Relaxed structures: Im-3m Mo(100) on Fm-3m NbN(100)

1 cell of Mo(100) on 1 of NbN(100), with [010] along [011]; the film is strained by −1.1% and −1.1% in the plane and +0.8% along its normal. The learned potential PET-MAD placed the film on the substrate, for up to three pairs of terminations. DFT then relaxed up to 6 Å on each side of the interface, with the rest of the substrate held and the rest of the film rigid, and the same atoms of each slab alone.

The interface (Mo8N6Nb6), relaxed in r2SCAN+rVV10:
20
Lattice="3.1143 0 0 0 3.1143 0 0 0 38.4" pbc="T T F"
N 0.008 0.002 7.13
Nb 1.563 1.558 7.405
Nb 0.001 0.001 9.328
N 1.558 1.559 9.515
N 0 0 11.681
Nb 1.557 1.557 11.681
N 1.538 1.759 13.764
Nb 3.095 0.217 13.924
Nb 1.556 1.452 15.925
N 3.113 3.022 16.157
N 1.553 1.5 18.145
Nb 3.11 3.063 18.399
Mo 1.553 1.486 20.262
Mo 3.11 3.042 21.787
Mo 1.555 1.483 23.405
Mo 3.11 3.041 24.951
Mo 1.554 1.482 26.567
Mo 3.113 3.04 28.116
Mo 1.557 1.482 29.785
Mo 0.007 3.043 31.166

The strained slab of Im-3m Mo(100) alone (Mo8), relaxed in r2SCAN+rVV10:
8
Lattice="3.1143 0 0 0 3.1143 0 0 0 24" pbc="T T F"
Mo 1.561 1.574 6.659
Mo 3.113 0.014 8.036
Mo 1.556 1.572 9.673
Mo 3.111 0.014 11.2
Mo 1.554 1.571 12.803
Mo 3.114 0.015 14.351
Mo 1.557 1.571 16.021
Mo 0.007 0.018 17.402
